Relaxed structures: P63mc CdBr2(0001) [4H polytype] on P-1 In4Sn3O12(001)

8 cells of CdBr2(0001) on 3 of In4Sn3O12(001), with [11-20] along [110]; the film is strained by +3.1% and +0.7% in the plane and −1.4% along its normal. The learned potential PET-MAD placed the film on the substrate, for up to three pairs of terminations. DFT then relaxed up to 6 Å on each side of the interface, with the rest of the substrate held and the rest of the film rigid, and the same atoms of each slab alone.

The interface (64 Br, 32 Cd, 48 In, 144 O and 36 Sn atoms), relaxed in r2SCAN+rVV10:
324
Lattice="5.1666 6.1835 0 -13.3661 6.1835 0 0 0 61.44" pbc="T T F"
O -13.145 6.441 6.918
O -6.968 6.441 6.918
O -0.79 6.441 6.918
O -3.29 1.635 7.049
O -10.478 7.819 7.049
O -4.301 7.819 7.049
Sn -1.435 1.059 7.452
Sn -8.624 7.242 7.452
Sn -2.446 7.242 7.452
O -1.175 3.173 7.649
O -8.364 9.357 7.649
O -2.186 9.357 7.649
In -3.239 3.551 7.956
In 2.939 3.551 7.956
In -4.25 9.735 7.956
O -9.763 5.561 8.258
O -3.585 5.561 8.258
O 2.593 5.561 8.258
In -11.782 6.718 8.492
In -5.605 6.718 8.492
In 0.573 6.718 8.492
O -4.769 2.676 9.05
O 1.408 2.676 9.05
O -5.78 8.859 9.05
O -0.877 1.22 9.42
O -8.065 7.404 9.42
O -1.887 7.404 9.42
Sn -6.633 3.22 9.581
Sn -0.455 3.22 9.581
Sn -7.644 9.403 9.581
O -6.379 5.202 9.819
O -0.201 5.202 9.819
O -7.39 11.386 9.819
O -2.459 3.621 10.139
O -9.647 9.805 10.139
O -3.47 9.805 10.139
In -8.941 5.779 10.399
In -2.764 5.779 10.399
In 3.414 5.779 10.399
O -10.73 6.997 10.588
O -4.552 6.997 10.588
O 1.626 6.997 10.588
Sn -3.785 2.646 11.459
O -5.853 3.021 11.471
O 0.324 3.021 11.471
Sn -10.973 8.829 11.459
Sn -4.796 8.829 11.459
O -6.864 9.204 11.471
In -11.96 5.579 11.9
In -5.782 5.579 11.9
In 0.395 5.579 11.9
O -10.047 4.69 12.112
O -3.869 4.69 12.112
O 2.308 4.69 12.112
O -7.839 6.209 12.116
O -1.661 6.209 12.116
O 4.517 6.209 12.116
O -2.318 2.848 13.013
O -11.715 7.512 13.009
O -5.538 7.512 13.009
O 0.64 7.512 13.009
O -9.507 9.031 13.013
O -3.329 9.031 13.013
In -0.429 1.951 13.191
In -7.617 8.135 13.191
In -1.44 8.135 13.191
O -6.503 4.611 13.726
O -0.325 4.611 13.726
Sn -8.591 4.865 13.673
Sn -2.413 4.865 13.673
Sn 3.765 4.865 13.673
O -7.514 10.794 13.726
O -8.9 6.713 14.479
O -2.722 6.713 14.479
O 3.455 6.713 14.479
In -3.554 1.77 14.798
In -10.743 7.953 14.798
In -4.565 7.953 14.798
O -3.75 3.975 14.987
O 2.428 3.975 14.987
O -4.761 10.158 14.987
O 0.267 2.336 15.233
O -6.922 8.519 15.233
O -0.744 8.519 15.233
Sn -5.685 4.346 15.612
Sn 0.493 4.346 15.612
Sn -6.696 10.529 15.612
O -7.595 4.826 16.121
O -1.417 4.826 16.121
O -11.493 6.324 16.052
O -5.316 6.324 16.052
O 0.862 6.324 16.052
O -8.606 11.009 16.121
In -0.678 0.782 16.387
In -7.866 6.966 16.387
In -1.689 6.966 16.387
O -2.539 1.979 16.698
O -9.727 8.162 16.698
O -3.55 8.162 16.698
In -2.762 3.92 17.469
O -4.935 4.09 17.532
O 1.243 4.09 17.532
In -9.95 10.104 17.469
In -3.773 10.104 17.469
O -5.946 10.274 17.532
Sn -10.882 6.848 17.978
Sn -4.705 6.848 17.978
Sn 1.473 6.848 17.978
O 0.477 1.328 18.08
O -9.05 6 18.126
O -2.873 6 18.126
O 3.305 6 18.126
O -6.712 7.511 18.08
O -0.534 7.511 18.08
O -3.57 2.441 19.124
O -7.41 3.953 19.078
O -1.232 3.953 19.078
O -10.759 8.625 19.124
O -4.581 8.625 19.124
O -8.421 10.136 19.078
Sn -5.578 3.104 19.226
Sn 0.6 3.104 19.226
Sn -6.589 9.287 19.226
O -11.525 5.862 19.672
O -5.347 5.862 19.672
O 0.83 5.862 19.672
In -7.521 6.032 19.735
In -1.343 6.032 19.735
In 4.834 6.032 19.735
O -0.555 1.79 20.505
O -7.743 7.973 20.505
O -1.566 7.973 20.505
In -2.416 2.986 20.817
In -9.604 9.17 20.817
In -3.427 9.17 20.817
O -8.865 5.126 21.083
O -2.688 5.126 21.083
O 3.49 5.126 21.083
O -4.967 3.628 21.152
O 1.211 3.628 21.152
O -5.978 9.812 21.152
Sn -10.775 5.607 21.592
Sn -4.597 5.607 21.592
Sn 1.58 5.607 21.592
O -10.549 7.616 21.97
O -4.371 7.616 21.97
O 1.806 7.616 21.97
O -12.71 5.978 22.217
O -6.532 5.978 22.217
O -0.355 5.978 22.217
In 0.461 1.999 22.406
In -6.728 8.183 22.406
In -0.55 8.183 22.406
O -1.382 3.239 22.725
O -8.571 9.423 22.725
O -2.393 9.423 22.725
Sn -7.869 5.087 23.531
Sn -1.692 5.087 23.531
O -9.957 5.342 23.478
O -3.78 5.342 23.478
O 2.398 5.342 23.478
Sn -8.88 11.271 23.531
In -2.665 1.818 24.013
In -9.854 8.001 24.013
In -3.676 8.001 24.013
O -0.776 0.921 24.191
O -4.745 2.44 24.195
O 1.433 2.44 24.195
O -7.964 7.104 24.191
O -1.787 7.104 24.191
O -5.756 8.623 24.195
O -2.454 3.757 25.066
O -6.418 5.244 25.089
O -0.241 5.242 25.092
O -9.637 9.936 25.067
O -3.462 9.941 25.069
O -7.424 11.424 25.085
In -4.507 4.369 25.291
In 1.671 4.362 25.287
In -5.514 10.552 25.3
Sn 0.696 1.106 25.748
O -10.606 6.928 25.732
O -4.44 6.931 25.737
O 1.75 6.923 25.716
Sn -6.501 7.299 25.745
Sn -0.314 7.293 25.751
O -5.739 2.944 26.609
O 0.428 2.936 26.611
O -6.749 9.126 26.617
In -7.534 4.178 26.797
In -1.363 4.166 26.796
In -8.548 10.341 26.802
O -7.831 6.338 27.067
O -1.664 6.33 27.06
O 4.53 6.317 27.057
O -10.08 4.743 27.381
O -3.894 4.743 27.371
O 2.279 4.73 27.353
Sn -9.831 6.723 27.629
Sn -3.663 6.724 27.629
Sn 2.53 6.705 27.603
O -2.231 2.527 27.764
O -9.408 8.718 27.791
O -3.234 8.721 27.768
O -11.707 7.246 28.128
O 0.652 7.226 28.103
O -5.523 7.253 28.165
In -4.678 3.205 28.645
In 1.475 3.212 28.66
In -5.711 9.401 28.689
O -6.716 4.396 28.911
O -0.545 4.372 28.927
O -7.727 10.555 28.943
In -0.88 6.384 29.231
In 0.149 0.187 29.262
In -7.062 6.388 29.277
O 3.242 6.756 29.526
O -9.13 6.783 29.567
O -2.938 6.789 29.563
Sn -1.66 2.675 29.727
Sn -2.665 8.908 29.721
Sn -8.868 8.889 29.77
O 0.191 2.111 30.136
O -7 8.318 30.145
O -0.803 8.332 30.071
O -3.33 3.444 30.249
O 2.812 3.502 30.239
O -4.32 9.719 30.25
Br -11.635 6.035 32.629
Br -7.527 5.215 32.731
Br 0.323 3.834 32.847
Br -8.911 9.111 32.841
Br 2.951 6.868 32.88
Br -4.99 8.222 32.899
Br -3.635 4.55 33.017
Br -1.049 7.526 33.029
Cd -4.633 10.637 34.14
Cd -11.228 8.366 34.16
Cd -8.586 11.511 34.342
Cd -1.825 2.982 34.44
Cd -7.159 7.541 34.406
Cd -5.79 3.699 34.463
Cd 0.786 6.035 34.504
Cd -3.232 6.787 34.587
Br -9.447 6.763 35.713
Br 0.064 1.425 35.848
Br 2.626 4.431 35.841
Br -6.786 9.959 35.812
Br -2.866 9.203 35.913
Br -3.976 2.153 36.001
Br -1.395 5.228 36.049
Br -5.49 6.018 36.024
Br 0.339 3.714 39.042
Br -3.649 4.487 39.042
Br -7.636 5.26 39.042
Br -11.623 6.033 39.042
Br 2.922 6.806 39.042
Br -1.065 7.579 39.042
Br -5.053 8.352 39.042
Br -9.04 9.125 39.042
Cd -0.055 1.394 40.576
Cd -4.043 2.167 40.576
Cd 2.528 4.485 40.576
Cd -1.459 5.258 40.576
Cd -5.447 6.031 40.576
Cd -9.434 6.804 40.576
Cd -2.864 9.123 40.576
Cd -6.851 9.896 40.576
Br -1.857 2.941 42.114
Br -5.845 3.714 42.114
Br 0.726 6.033 42.114
Br -3.261 6.806 42.114
Br -7.249 7.579 42.114
Br -11.236 8.352 42.114
Br -4.665 10.671 42.114
Br -8.653 11.444 42.114
Br 0.338 3.71 45.255
Br -3.649 4.483 45.255
Br -7.636 5.256 45.255
Br -11.624 6.029 45.255
Br 2.922 6.801 45.255
Br -1.066 7.574 45.255
Br -5.053 8.347 45.255
Br -9.04 9.12 45.255
Cd -1.852 2.938 46.79
Cd -5.839 3.711 46.79
Cd 0.732 6.03 46.79
Cd -3.256 6.803 46.79
Cd -7.243 7.576 46.79
Cd -11.23 8.349 46.79
Cd -4.66 10.668 46.79
Cd -8.647 11.441 46.79
Br -0.05 1.391 48.327
Br -4.038 2.164 48.327
Br 2.533 4.483 48.327
Br -1.454 5.256 48.327
Br -5.442 6.029 48.327
Br -9.429 6.802 48.327
Br -2.858 9.121 48.327
Br -6.846 9.894 48.327
Br 0.315 3.714 51.452
Br -3.672 4.487 51.452
Br -7.66 5.26 51.452
Br -11.647 6.033 51.452
Br 2.898 6.806 51.452
Br -1.089 7.579 51.452
Br -5.077 8.352 51.452
Br -9.064 9.125 51.452
Cd -0.079 1.394 52.976
Cd -4.066 2.167 52.976
Cd 2.505 4.486 52.976
Cd -1.483 5.259 52.976
Cd -5.47 6.032 52.976
Cd -9.458 6.804 52.976
Cd -2.887 9.123 52.976
Cd -6.874 9.896 52.976
Br -1.878 2.942 54.499
Br -5.865 3.715 54.499
Br 0.705 6.033 54.499
Br -3.282 6.806 54.499
Br -7.269 7.579 54.499
Br -11.257 8.352 54.499
Br -4.686 10.671 54.499
Br -8.673 11.444 54.499

The strained slab of P63mc CdBr2(0001) [4H polytype] alone (64 Br and 32 Cd atoms), relaxed in r2SCAN+rVV10:
96
Lattice="5.1666 6.1835 0 -13.3661 6.1835 0 0 0 35.84" pbc="T T F"
Br 0.352 3.718 7.1
Br -3.632 4.489 7.1
Br -7.621 5.264 7.102
Br -11.607 6.038 7.1
Br 2.935 6.808 7.1
Br -1.051 7.581 7.103
Br -5.034 8.357 7.103
Br -9.026 9.127 7.103
Cd -1.834 2.944 8.628
Cd -5.819 3.72 8.626
Cd 0.75 6.037 8.632
Cd -3.237 6.81 8.628
Cd -7.221 7.584 8.629
Cd -11.215 8.359 8.627
Cd -4.64 10.677 8.634
Cd -8.629 11.448 8.624
Br -9.414 6.811 10.149
Br -0.035 1.399 10.151
Br -4.022 2.171 10.153
Br 2.55 4.49 10.152
Br -1.439 5.262 10.153
Br -5.423 6.038 10.154
Br -2.841 9.128 10.154
Br -6.83 9.902 10.153
Br 0.331 3.721 13.283
Br -3.657 4.494 13.283
Br -7.644 5.267 13.283
Br -11.631 6.04 13.283
Br 2.914 6.813 13.283
Br -1.073 7.586 13.283
Br -5.061 8.359 13.283
Br -9.048 9.132 13.283
Cd -0.064 1.401 14.817
Cd -4.051 2.174 14.817
Cd 2.52 4.492 14.817
Cd -1.468 5.265 14.817
Cd -5.455 6.038 14.817
Cd -9.442 6.811 14.817
Cd -2.872 9.13 14.817
Cd -6.859 9.903 14.817
Br -1.865 2.948 16.355
Br -5.853 3.721 16.355
Br 0.718 6.04 16.355
Br -3.269 6.813 16.355
Br -7.257 7.586 16.355
Br -11.244 8.359 16.355
Br -4.673 10.678 16.355
Br -8.661 11.45 16.355
Br 0.33 3.717 19.496
Br -3.657 4.49 19.496
Br -7.645 5.263 19.496
Br -11.632 6.036 19.496
Br 2.914 6.809 19.496
Br -1.074 7.582 19.496
Br -5.061 8.354 19.496
Br -9.049 9.127 19.496
Cd -1.86 2.945 21.031
Cd -5.847 3.718 21.031
Cd 0.724 6.037 21.031
Cd -3.264 6.81 21.031
Cd -7.251 7.583 21.031
Cd -11.239 8.356 21.031
Cd -4.668 10.675 21.031
Cd -8.655 11.448 21.031
Br -0.058 1.398 22.568
Br -4.046 2.171 22.568
Br 2.525 4.49 22.568
Br -1.462 5.263 22.568
Br -5.45 6.036 22.568
Br -9.437 6.809 22.568
Br -2.866 9.128 22.568
Br -6.854 9.901 22.568
Br 0.307 3.721 25.693
Br -3.68 4.494 25.693
Br -7.668 5.267 25.693
Br -11.655 6.04 25.693
Br 2.89 6.813 25.693
Br -1.097 7.586 25.693
Br -5.085 8.359 25.693
Br -9.072 9.132 25.693
Cd -0.087 1.401 27.217
Cd -4.074 2.174 27.217
Cd 2.497 4.493 27.217
Cd -1.491 5.266 27.217
Cd -5.478 6.039 27.217
Cd -9.466 6.811 27.217
Cd -2.895 9.13 27.217
Cd -6.882 9.903 27.217
Br -1.886 2.949 28.74
Br -5.873 3.722 28.74
Br 0.697 6.04 28.74
Br -3.29 6.813 28.74
Br -7.277 7.586 28.74
Br -11.265 8.359 28.74
Br -4.694 10.678 28.74
Br -8.682 11.451 28.74

The interface (64 Br, 32 Cd, 48 In, 144 O and 36 Sn atoms), relaxed in r2SCAN+rVV10:
324
Lattice="5.1666 6.1835 0 -13.3661 6.1835 0 0 0 61.44" pbc="T T F"
O -7.908 5.146 6.937
O -1.73 5.146 6.937
O -8.919 11.33 6.937
O -11.56 6.696 7.192
O -5.382 6.696 7.192
O 0.795 6.696 7.192
In -9.637 5.996 7.325
In -3.459 5.996 7.325
In 2.718 5.996 7.325
O -2.271 2.102 7.738
O -9.46 8.286 7.738
O -3.282 8.286 7.738
Sn -4.256 2.302 8.113
Sn 1.922 2.302 8.113
Sn -5.267 8.485 8.113
O -4.709 4.237 8.264
O 1.469 4.237 8.264
O -5.72 10.421 8.264
In -6.693 5.463 8.555
In -0.515 5.463 8.555
In -7.704 11.647 8.555
O 0.368 1.51 9.134
O -6.821 7.693 9.134
O -0.643 7.693 9.134
O -9.058 6.157 9.407
O -2.88 6.157 9.407
O 3.297 6.157 9.407
Sn -1.524 1.959 9.652
Sn -8.713 8.143 9.652
Sn -2.535 8.143 9.652
O -7.365 3.924 10.006
O -1.188 3.924 10.006
O -8.376 10.108 10.006
O -3.507 2.463 10.113
O -10.696 8.646 10.113
O -4.518 8.646 10.113
In -3.836 4.613 10.408
In 2.342 4.613 10.408
In -4.847 10.797 10.408
O -11.844 5.729 10.623
O -5.666 5.729 10.623
O 0.511 5.729 10.623
In -12.052 7.653 11.475
In -5.874 7.653 11.475
In 0.304 7.653 11.475
O -0.84 1.75 11.585
O -8.028 7.933 11.585
O -1.851 7.933 11.585
Sn -6.798 4.428 11.947
Sn -0.62 4.428 11.947
Sn -7.809 10.612 11.947
O -4.955 3.585 12.113
O 1.222 3.585 12.113
O -8.795 5.096 12.067
O -2.617 5.096 12.067
O 3.561 5.096 12.067
O -5.966 9.768 12.113
O -3.315 1.538 13.065
O -12.842 6.21 13.11
O -6.664 6.21 13.11
O -0.486 6.21 13.11
O -10.503 7.721 13.065
O -4.326 7.721 13.065
Sn -1.483 0.689 13.212
Sn -8.671 6.873 13.212
Sn -2.494 6.873 13.212
O -7.43 3.447 13.658
O -1.253 3.447 13.658
In -3.426 3.617 13.722
In 2.752 3.617 13.722
O -8.441 9.631 13.658
In -4.437 9.801 13.722
O -9.826 5.559 14.492
O -3.649 5.559 14.492
O 2.529 5.559 14.492
In -11.687 6.755 14.804
In -5.51 6.755 14.804
In 0.668 6.755 14.804
O -0.872 1.214 15.138
O -4.77 2.712 15.069
O 1.407 2.712 15.069
O -8.061 7.397 15.138
O -1.883 7.397 15.138
O -5.781 8.895 15.069
Sn -6.68 3.192 15.579
Sn -0.502 3.192 15.579
Sn -7.691 9.376 15.579
O -6.454 5.202 15.957
O -0.277 5.202 15.957
O -7.465 11.385 15.957
O -2.438 3.563 16.203
O -9.626 9.746 16.203
O -3.449 9.746 16.203
In -8.811 5.768 16.392
In -2.633 5.768 16.392
In 3.545 5.768 16.392
O -10.654 7.008 16.712
O -4.476 7.008 16.712
O 1.702 7.008 16.712
Sn -3.774 2.673 17.518
O -5.862 2.927 17.464
O 0.315 2.927 17.464
Sn -10.963 8.856 17.518
Sn -4.785 8.856 17.518
O -6.873 9.111 17.464
In -11.936 5.586 18
In -5.759 5.586 18
In 0.419 5.586 18
O -10.047 4.69 18.177
O -3.869 4.69 18.177
O 2.308 4.69 18.177
O -7.839 6.209 18.181
O -1.661 6.209 18.181
O 4.517 6.209 18.181
O -2.318 2.848 19.078
O -11.715 7.512 19.074
O -5.538 7.512 19.074
O 0.64 7.512 19.074
O -9.507 9.031 19.078
O -3.329 9.031 19.078
In -0.429 1.951 19.255
In -7.617 8.135 19.255
In -1.44 8.135 19.255
Sn -8.591 4.865 19.738
Sn -2.413 4.865 19.738
Sn 3.765 4.865 19.738
O -6.503 4.611 19.791
O -0.325 4.611 19.791
O -7.514 10.794 19.791
O -8.9 6.713 20.544
O -2.722 6.713 20.544
O 3.455 6.713 20.544
In -3.554 1.77 20.863
In -10.743 7.953 20.863
In -4.565 7.953 20.863
O -3.75 3.975 21.052
O 2.428 3.975 21.052
O -4.761 10.158 21.052
O 0.267 2.336 21.298
O -6.922 8.519 21.298
O -0.744 8.519 21.298
Sn -5.685 4.346 21.677
Sn 0.493 4.346 21.677
Sn -6.696 10.529 21.677
O -11.493 6.324 22.117
O -5.316 6.324 22.117
O 0.862 6.324 22.117
O -7.595 4.826 22.186
O -1.417 4.826 22.186
O -8.606 11.009 22.186
In -0.678 0.782 22.451
In -7.866 6.966 22.451
In -1.689 6.966 22.451
O -2.539 1.979 22.763
O -9.727 8.162 22.763
O -3.55 8.162 22.763
In -2.762 3.92 23.534
In -9.95 10.104 23.534
In -3.773 10.104 23.534
O -4.935 4.09 23.597
O 1.243 4.09 23.597
O -5.946 10.274 23.597
Sn -10.882 6.848 24.043
Sn -4.705 6.848 24.043
Sn 1.473 6.848 24.043
O 0.477 1.328 24.145
O -6.712 7.511 24.145
O -0.534 7.511 24.145
O -9.05 6 24.191
O -2.873 6 24.191
O 3.305 6 24.191
O -3.575 2.452 25.166
O -7.415 3.958 25.154
O -1.239 3.959 25.159
O -10.766 8.632 25.168
O -4.586 8.634 25.162
O -8.428 10.137 25.16
Sn -5.573 3.112 25.307
Sn 0.602 3.111 25.304
Sn -6.587 9.291 25.306
O -11.515 5.789 25.662
O -5.34 5.801 25.672
O 0.832 5.791 25.664
In -7.498 6.068 25.787
In -1.327 6.071 25.792
In 4.856 6.064 25.789
O -0.527 1.809 26.623
O -7.726 7.991 26.633
O -1.542 7.999 26.628
In -2.367 2.936 26.846
In -3.385 9.109 26.844
In -9.566 9.099 26.853
O -8.863 5.079 27.142
O 3.472 5.076 27.136
O -5.002 3.622 27.233
O 1.18 3.612 27.234
O -2.694 5.087 27.153
O -6.002 9.784 27.23
Sn -10.845 5.564 27.599
Sn -4.669 5.583 27.615
Sn 1.498 5.578 27.605
O -4.316 7.565 27.847
O 1.857 7.559 27.827
O -10.517 7.551 27.854
O -12.747 5.978 28.079
O -6.566 6.015 28.114
O -0.392 6.017 28.103
In 0.505 2.06 28.656
In -6.717 8.256 28.689
In -0.532 8.263 28.678
O -1.489 3.317 28.983
O -8.708 9.478 28.998
O -2.51 9.484 29.006
Sn -8.119 5.231 29.139
Sn 4.217 5.23 29.114
Sn -1.945 5.243 29.156
O -10.107 5.41 29.502
O 2.238 5.442 29.52
O -3.926 5.466 29.527
In -2.741 1.574 29.903
In -3.755 7.733 29.944
O -0.823 0.857 29.959
O -1.803 7.034 30.047
In -9.949 7.684 29.959
O -8.015 7.011 30.057
O -4.447 2.498 30.237
O 1.67 2.328 30.312
O -5.527 8.537 30.31
Br -6.223 5.216 32.634
Br -2.17 4.404 32.739
Br -10.195 6.082 32.841
Br -3.495 8.344 32.821
Br -7.696 9.21 32.762
Br 0.375 7.416 32.939
Br -0.833 0.595 33.006
Br 1.769 3.784 32.973
Cd -5.851 7.585 34.045
Cd -4.42 3.656 34.186
Cd -8.34 4.556 34.346
Cd -0.393 2.916 34.44
Cd -1.786 6.723 34.435
Cd -9.806 8.398 34.406
Cd -7.21 11.43 34.432
Cd 2.161 6 34.585
Br -4.078 5.998 35.708
Br -7.905 6.847 35.804
Br -1.419 9.157 35.831
Br -5.371 9.832 35.762
Br -2.64 2.226 35.922
Br -0.093 5.196 36.024
Br -11.94 7.545 35.958
Br -9.354 10.635 36.021
Br -0.841 0.614 39.018
Br 1.743 3.706 39.018
Br -2.245 4.479 39.018
Br -6.232 5.252 39.018
Br -10.219 6.024 39.018
Br 0.339 7.57 39.018
Br -3.649 8.343 39.018
Br -7.636 9.116 39.018
Cd -2.639 2.158 40.552
Cd -0.056 5.25 40.552
Cd -4.043 6.023 40.552
Cd -8.03 6.796 40.552
Cd -12.018 7.569 40.552
Cd -1.46 9.115 40.552
Cd -5.447 9.888 40.552
Cd -9.434 10.661 40.552
Br -0.453 2.933 42.09
Br -4.441 3.706 42.09
Br -8.428 4.479 42.09
Br 2.13 6.024 42.09
Br -1.857 6.797 42.09
Br -5.845 7.57 42.09
Br -9.832 8.343 42.09
Br -7.249 11.435 42.09
Br -0.841 0.61 45.23
Br 1.742 3.701 45.23
Br -2.245 4.474 45.23
Br -6.233 5.247 45.23
Br -10.22 6.02 45.23
Br 0.338 7.566 45.23
Br -3.649 8.339 45.23
Br -7.637 9.112 45.23
Cd -0.448 2.93 46.766
Cd -4.435 3.703 46.766
Cd -8.422 4.476 46.766
Cd 2.136 6.022 46.766
Cd -1.852 6.795 46.766
Cd -5.839 7.567 46.766
Cd -9.826 8.34 46.766
Cd -7.243 11.432 46.766
Br -2.634 2.156 48.303
Br -0.05 5.248 48.303
Br -4.038 6.021 48.303
Br -8.025 6.794 48.303
Br -12.012 7.566 48.303
Br -1.454 9.112 48.303
Br -5.442 9.885 48.303
Br -9.429 10.658 48.303
Br -0.865 0.614 51.427
Br 1.719 3.706 51.427
Br -2.269 4.479 51.427
Br -6.256 5.252 51.427
Br -10.243 6.025 51.427
Br 0.315 7.571 51.427
Br -3.673 8.343 51.427
Br -7.66 9.116 51.427
Cd -2.662 2.159 52.952
Cd -0.079 5.25 52.952
Cd -4.066 6.023 52.952
Cd -8.054 6.796 52.952
Cd -12.041 7.569 52.952
Cd -1.483 9.115 52.952
Cd -5.47 9.888 52.952
Cd -9.458 10.661 52.952
Br -0.474 2.933 54.475
Br -4.461 3.706 54.475
Br -8.449 4.479 54.475
Br 2.109 6.025 54.475
Br -1.878 6.798 54.475
Br -5.865 7.571 54.475
Br -9.853 8.344 54.475
Br -7.269 11.436 54.475
